Relaxed surfaces of InPSi4 (C2)

Miller indices refer to the conventional cell with roughly a = 5.5 Å, b = 9.6 Å, c = 5.2 Å, beta = 90.5°. A slab's termination, or an adsorbate's site, needn't be the most stable one. Unless it was free, the lattice is the bulk crystal's, which may come from another functional.

A (110) slab (3 In, 3 P and 12 Si atoms), relaxed in r2SCAN with the first 6 atoms held:
18
Lattice="5.2542 0 0 0.1258 5.5232 0 0 0 26.6927" pbc="T T F"
P 2.627 1.888 12.015
Si 4.328 3.568 12.123
Si 3.435 5.459 13.154
Si 0.927 2.79 13.436
Si 1.82 4.602 14.601
In 5.128 0.859 14.678
P 2.347 5.167 7.036
Si 3.677 1.142 7.999
Si 3.226 3.393 8.203
Si 0.694 0.41 8.616
Si 2.084 1.976 9.728
In 5.264 3.819 9.763
P 2.518 4.499 16.825
Si 4.06 0.647 16.972
Si 3.11 2.495 18.071
Si 0.849 5.464 18.21
In 0.12 3.136 19.172
Si 1.869 1.365 19.733

A (100) slab (5 In, 5 P and 20 Si atoms), relaxed in r2SCAN:
30
Lattice="5.2542 0 0 0 9.5031 0 0 0 27.2854" pbc="T T F"
Si 3.35 0.939 6.794
Si 4.246 8.568 7.771
P 2.722 6.907 8.043
In 5.064 2.284 8.079
Si 1.992 1.122 8.718
Si 1.143 8.429 8.742
Si 4.286 3.743 10.046
Si 3.461 5.93 10
P 2.601 2.23 10.8
In 0.037 7.477 10.842
Si 0.905 3.734 11.557
Si 1.852 5.882 11.672
Si 3.302 1.151 12.792
Si 4.203 8.502 12.881
In 5.128 2.718 13.643
P 2.501 6.984 13.643
Si 0.799 8.502 14.405
Si 1.701 1.151 14.493
Si 3.151 5.882 15.614
Si 4.098 3.734 15.728
In 4.965 7.477 16.443
P 2.402 2.23 16.486
Si 0.716 3.743 17.239
Si 1.541 5.93 17.285
Si 3.86 8.429 18.543
Si 3.011 1.122 18.567
In 5.192 2.284 19.206
P 2.281 6.907 19.242
Si 0.757 8.568 19.514
Si 1.653 0.939 20.492

A (110) slab (6 In, 6 P and 24 Si atoms), relaxed in r2SCAN with the first 16 atoms held:
36
Lattice="5.2542 0 0 0.2516 11.0465 0 0 0 28.8746" pbc="T T F"
Si 1.82 4.602 11.938
Si 1.945 10.125 11.938
In 5.128 0.859 12.015
In 5.254 6.382 12.015
P 2.501 4.54 14.197
P 2.627 10.064 14.197
Si 4.076 0.697 14.305
Si 4.202 6.22 14.305
Si 3.183 2.588 15.335
Si 3.309 8.111 15.335
Si 0.801 5.442 15.618
Si 0.927 10.965 15.618
Si 1.568 1.731 16.782
Si 1.694 7.254 16.782
In 5.003 3.511 16.86
In 5.128 9.034 16.86
In 1.291 9.416 7.698
P 2.619 7.473 9.333
P 2.542 1.845 9.364
Si 4.352 9.037 9.377
Si 4.056 3.426 9.945
Si 3.374 5.562 10.48
Si 3.558 10.977 10.481
Si 0.943 2.78 10.758
Si 1.023 8.348 10.765
P 2.558 7.117 18.911
P 2.139 1.578 19.062
Si 3.854 3.171 19.124
Si 4.189 8.723 19.215
Si 2.969 5.142 19.998
Si 0.793 7.7 20.36
Si 3.098 10.521 20.362
Si 0.452 2.645 20.494
Si 0.786 5.101 20.549
In 5.117 0.209 21.464
Si 1.776 9.317 21.887

A (11-1) slab (8 In, 8 P and 32 Si atoms), relaxed in r2SCAN with the first 18 atoms held:
48
Lattice="7.5371 0 0 -3.4789 10.2771 0 0 0 28.8612" pbc="T T F"
P 6.008 1.731 12.214
P 0.5 6.869 12.214
In 2.957 3.981 12.394
In -2.551 9.12 12.394
Si 5.499 4.013 12.535
Si -0.009 9.152 12.535
Si 5.934 0.832 14.431
Si 0.426 5.971 14.431
Si -1.567 4.789 14.683
Si 0.462 9.927 14.683
Si 2.257 4.457 14.774
Si 4.286 9.595 14.774
P 2.046 0.448 15.844
P 4.075 5.586 15.844
In 6.532 2.698 16.025
In 1.024 7.837 16.025
Si 1.537 2.73 16.166
Si 3.566 7.869 16.166
Si -1.901 7.203 7.139
Si 2.97 6.874 7.421
In 0.613 8.337 7.653
In -0.842 5.244 8.562
Si 0.599 1.916 8.66
Si 5.95 2.703 8.719
P 2.563 2.985 8.706
Si 5.043 0.476 8.777
Si 1.833 5.214 8.812
P 4.389 7.933 8.904
Si 3.797 10.099 9.056
Si 2.454 2.073 10.821
Si 4.306 0.567 11.037
Si 0.324 1.024 11.019
Si 2.268 6.004 11.004
Si 4.324 7.099 11.023
Si -1.284 5.708 11.13
Si 3.945 4.847 18.077
Si -1.461 9.841 18.084
Si 5.646 3.21 18.292
Si 1.965 3.611 18.288
Si 3.975 8.795 18.299
Si 0.304 8.224 18.472
P -0.048 4.314 19.255
P 2.076 9.504 19.354
In 5.027 6.782 19.502
Si 5.281 1.437 19.81
In 2.502 1.534 19.765
Si -0.053 6.526 20.252
Si -0.073 2.298 20.444

A (11-1) slab (8 In, 8 P and 32 Si atoms), relaxed in r2SCAN with the first 18 atoms held:
48
Lattice="7.5371 0 0 -3.4789 10.2771 0 0 0 28.8612" pbc="T T F"
P 6.008 1.731 12.214
P 0.5 6.869 12.214
In 2.957 3.981 12.394
In -2.551 9.12 12.394
Si 5.499 4.013 12.535
Si -0.009 9.152 12.535
Si 5.934 0.832 14.431
Si 0.426 5.971 14.431
Si -1.567 4.789 14.683
Si 0.462 9.927 14.683
Si 2.257 4.457 14.774
Si 4.286 9.595 14.774
P 2.046 0.448 15.844
P 4.075 5.586 15.844
In 6.532 2.698 16.025
In 1.024 7.837 16.025
Si 1.537 2.73 16.166
Si 3.566 7.869 16.166
Si -1.888 7.233 7.181
Si 2.94 6.898 7.464
In 0.606 8.412 7.625
Si 0.58 1.926 8.647
Si 5.941 2.707 8.605
In -0.853 5.243 8.565
P 2.553 2.979 8.703
Si 5.05 0.489 8.783
Si 1.813 5.201 8.813
P 4.377 7.94 8.929
Si 3.797 10.108 9.064
Si 2.443 2.074 10.822
Si 4.3 0.573 11.039
Si 0.325 1.014 11.032
Si 2.262 6.006 10.998
Si 4.32 7.094 11.044
Si -1.285 5.711 11.133
Si 3.941 4.851 18.076
Si -1.459 9.852 18.09
Si 5.649 3.226 18.288
Si 1.966 3.603 18.288
Si 3.981 8.798 18.295
Si 0.303 8.231 18.472
P -0.04 4.326 19.241
P 2.08 9.522 19.321
In 5.033 6.78 19.502
Si 5.306 1.45 19.807
In 2.513 1.538 19.793
Si -0.045 6.528 20.25
Si -0.049 2.293 20.405
